Relaxed structures: Y2Pt8P

One point defect at a time was put into Y2Pt8P: Y-on-Pt antisite (site 2 of 5); Pt vacancy (site 5 of 5); O interstitial. The perfect cell has 33 atoms. Its lattice was held, and the atoms relaxed.

Y2Pt8P (Cm), relaxed in r2SCAN:
{"group": "Cm", "cell": {"a": 5.372, "b": 17.192, "c": 4.259, "beta": 90.0}, "sites": [["P", "2a", 0.2663, 0, 0.5002], ["Pt", "2a", 0.3615, 0.5, 0.5], ["Pt", "2a", 0.4855, 0, 0], ["Pt", "4b", 0.011, 0.2997, 0.9999], ["Pt", "4b", 0.2747, 0.2558, 0.5], ["Pt", "4b", 0.4948, 0.1094, 0.4999], ["Y", "4b", 0.007, 0.1255, 0.0001]]}

Y2Pt8P (Cm), relaxed in PBEsol:
{"group": "Cm", "cell": {"a": 5.34, "b": 17.069, "c": 4.235, "beta": 90.0}, "sites": [["P", "2a", 0.2643, 0, 0.5003], ["Pt", "2a", 0.3577, 0.5, 0.4999], ["Pt", "2a", 0.489, 0, 0], ["Pt", "4b", 0.0114, 0.2992, 0.9999], ["Pt", "4b", 0.2747, 0.2557, 0.5], ["Pt", "4b", 0.4948, 0.1098, 0.4999], ["Y", "4b", 0.0078, 0.1247, 0]]}

A neutral Y-on-Pt antisite (site 2 of 5) in Y2Pt8P (Cm), 33-atom cell, relaxed in r2SCAN (doubtful: the result may have an error that comes from the set-up or the analysis):
33
Lattice="4.2588 0 -5.3718 -4.2588 8.5959 -2.6859 4.2588 8.5959 2.6859" pbc="T T T"
Pt 0.153 8.596 -5.718
Pt 2.242 6.634 -5.596
Pt 2.242 10.557 -5.596
Y 4.089 2.074 -5.298
Pt 4.308 5.011 -5.321
Pt 4.308 12.181 -5.321
Y 4.089 15.118 -5.298
Pt 4.165 8.596 -5.107
P 1.965 8.596 -4.317
Pt 2.148 4.037 -4.061
Pt 2.148 13.155 -4.061
P 6.253 8.596 -3.944
Pt 4.385 3.532 -2.777
Y 4.17 6.474 -2.76
Y 4.17 10.718 -2.76
Pt 4.385 13.659 -2.777
Pt 0.12 3.051 -2.658
Y 0.235 5.91 -2.712
Y 0.235 11.282 -2.712
Pt 0.12 14.141 -2.658
Y -1.633 8.596 -2.218
Pt 2.474 1.799 -2.136
Pt 1.484 8.596 -2.148
Pt 2.474 15.393 -2.136
Pt 6.339 8.596 -1.74
Pt -1.982 4.15 -1.366
Pt 2.296 4.414 -1.362
Pt 2.296 12.778 -1.362
Pt -1.982 13.042 -1.366
Pt 3.842 8.596 -0.713
Pt 1.979 6.795 0.046
Pt 1.979 10.397 0.046
P 5.425 8.596 0.86

A neutral Y-on-Pt antisite (site 2 of 5) in Y2Pt8P (Cm), 33-atom cell, relaxed in PBEsol (doubtful: the result may have an error that comes from the set-up or the analysis):
33
Lattice="4.2351 0 -5.3405 -4.2351 8.5345 -2.6702 4.2351 8.5345 2.6702" pbc="T T T"
Pt 0.154 8.535 -5.649
Pt 2.228 6.582 -5.543
Pt 2.228 10.487 -5.543
Y 4.075 2.049 -5.257
Pt 4.281 4.964 -5.293
Pt 4.281 12.105 -5.293
Y 4.075 15.02 -5.257
Pt 4.152 8.535 -5.09
P 1.971 8.535 -4.27
Pt 2.131 3.996 -4.041
Pt 2.131 13.073 -4.041
P 6.256 8.535 -3.927
Pt 4.36 3.517 -2.765
Y 4.14 6.445 -2.759
Y 4.14 10.624 -2.759
Pt 4.36 13.552 -2.765
Y 0.233 5.876 -2.705
Y 0.233 11.193 -2.705
Pt 0.112 3.018 -2.648
Pt 0.112 14.051 -2.648
Pt 2.455 1.782 -2.163
Y -1.62 8.535 -2.188
Pt 2.455 15.287 -2.163
Pt 1.489 8.535 -2.111
Pt 6.305 8.535 -1.719
Pt -1.969 4.119 -1.362
Pt 2.275 4.363 -1.355
Pt 2.275 12.706 -1.355
Pt -1.969 12.95 -1.362
Pt 3.823 8.535 -0.68
Pt 1.957 6.737 0.016
Pt 1.957 10.332 0.016
P 5.382 8.535 0.905

A neutral Pt vacancy (site 5 of 5) in Y2Pt8P (Cm), 33-atom cell, relaxed in r2SCAN:
32
Lattice="4.2588 0 -5.3718 -4.2588 8.5959 -2.6859 4.2588 8.5959 2.6859" pbc="T T T"
Pt 2.064 10.493 -5.391
Pt 4.197 5.078 -5.34
Pt 2.132 6.676 -5.336
Pt -0.008 8.598 -5.307
Pt 4.247 8.637 -5.287
Y 4.262 14.983 -5.328
P -2.126 8.598 -4.153
P 2.113 8.597 -4.151
Pt 2.131 12.973 -4.153
Pt 0.062 3.517 -2.823
Pt 4.183 3.522 -2.831
Y 0.004 10.795 -2.766
Pt 2.129 1.923 -2.656
Y 0.002 6.45 -2.659
Y 4.259 6.483 -2.715
Y 4.234 10.729 -2.712
Pt -0.002 13.779 -2.746
Pt 4.329 13.676 -2.646
Pt 2.181 15.284 -2.648
Pt -2.138 8.577 -1.971
Pt 2.122 8.603 -1.962
Pt 6.409 8.615 -1.939
Pt 2.113 4.421 -1.503
Pt 2.119 12.773 -1.47
Y 0.029 2.153 -0.081
Pt 2.081 6.714 0.022
Pt 2.188 10.481 0.016
Pt 0.005 12.003 -0.042
Pt 4.273 8.562 0.06
Pt 2.142 4.228 1.221
P 2.133 8.599 1.252
Pt 2.141 12.949 1.274

A neutral Pt vacancy (site 5 of 5) in Y2Pt8P (Cm), 33-atom cell, relaxed in PBEsol:
32
Lattice="4.2351 0 -5.3405 -4.2351 8.5345 -2.6702 4.2351 8.5345 2.6702" pbc="T T T"
Pt 2.049 10.425 -5.361
Pt 4.171 5.026 -5.292
Pt 2.121 6.622 -5.31
Pt -0.006 8.538 -5.299
Pt 4.221 8.583 -5.284
Y 4.242 14.887 -5.302
P -2.113 8.542 -4.124
P 2.1 8.535 -4.121
Pt 2.119 12.868 -4.115
Pt 0.062 3.507 -2.818
Pt 4.159 3.515 -2.818
Pt 2.116 1.918 -2.654
Y 4.243 6.46 -2.699
Y 4.209 10.627 -2.698
Y 0 10.706 -2.748
Pt -0.004 13.68 -2.735
Y -0.01 6.422 -2.642
Pt 4.307 13.56 -2.624
Pt 2.176 15.171 -2.639
Pt -2.127 8.516 -1.944
Pt 2.107 8.538 -1.936
Pt 6.377 8.547 -1.915
Pt 2.096 4.379 -1.483
Pt -2.1 4.307 -1.394
Pt 2.1 12.702 -1.447
Y 0.035 2.119 -0.084
Pt 2.058 6.661 0.017
Pt 4.25 8.495 0.034
Pt 2.183 10.412 0.007
Pt 0.006 11.919 -0.034
Pt 2.137 4.208 1.225
P 2.123 8.539 1.248

A neutral O interstitial in Y2Pt8P (Cm), 33-atom cell, relaxed in r2SCAN:
34
Lattice="4.2588 0 -5.3718 -4.2588 8.5959 -2.6859 4.2588 8.5959 2.6859" pbc="T T T"
Pt 2.2 6.746 -5.264
Pt 0.084 8.651 -5.339
Pt 2.2 10.557 -5.264
Pt 4.272 8.651 -5.164
Pt 2.188 4.203 -4.129
P 2.038 8.651 -4.055
Pt 2.188 13.1 -4.129
P -2.01 8.651 -4.003
Pt 0.061 3.457 -2.69
Pt 4.328 3.522 -2.701
Y 0.014 6.473 -2.693
Y 4.252 6.575 -2.69
Y 4.252 10.728 -2.69
Y 0.014 10.83 -2.693
Pt 0.061 13.845 -2.69
Pt 4.328 13.781 -2.701
Pt 2.226 1.94 -2.54
Pt 2.226 15.363 -2.54
O 4.392 8.651 -2.101
Pt 1.837 8.651 -1.875
Pt 6.641 8.651 -1.862
Pt -1.994 8.651 -1.835
Pt -2.064 4.458 -1.445
Pt 2.19 4.494 -1.447
Pt -2.064 12.845 -1.445
Pt 2.19 12.809 -1.447
Y 0.125 2.143 0.036
Pt 0.056 5.184 -0.012
Pt 0.056 12.119 -0.012
Y 0.125 15.16 0.036
Pt 2.15 6.785 0.129
Pt 2.15 10.518 0.129
Pt 4.402 8.651 0.268
P 2.379 8.651 1.324

A neutral O interstitial in Y2Pt8P (Cm), 33-atom cell, relaxed in PBEsol:
34
Lattice="4.2351 0 -5.3405 -4.2351 8.5345 -2.6702 4.2351 8.5345 2.6702" pbc="T T T"
Pt 0.073 8.59 -5.3
Pt 2.191 6.697 -5.237
Pt 4.261 8.59 -5.178
Pt 2.191 10.482 -5.237
Pt 2.18 4.189 -4.095
Pt 2.18 12.99 -4.095
P -2.011 8.59 -3.974
P 2.043 8.59 -4.023
Pt 0.062 3.458 -2.673
Pt 4.302 3.484 -2.679
Y 0.023 6.456 -2.665
Y 4.246 6.495 -2.686
Y 0.023 10.723 -2.665
Y 4.246 10.684 -2.686
Pt 0.062 13.721 -2.673
Pt 4.302 13.695 -2.679
Pt 2.199 1.929 -2.533
Pt 2.199 15.25 -2.533
O 4.34 8.59 -2.14
Pt -2 8.59 -1.81
Pt 1.911 8.59 -1.839
Pt 6.567 8.59 -1.83
Pt -2.057 4.424 -1.426
Pt 2.182 4.448 -1.428
Pt 2.182 12.731 -1.428
Pt -2.057 12.755 -1.426
Y 0.114 2.127 0.028
Pt 0.059 5.141 -0.017
Pt 0.059 12.039 -0.017
Y 0.114 15.052 0.028
Pt 2.151 6.723 0.125
Pt 2.151 10.456 0.125
Pt 4.355 8.59 0.25
P 2.328 8.59 1.327
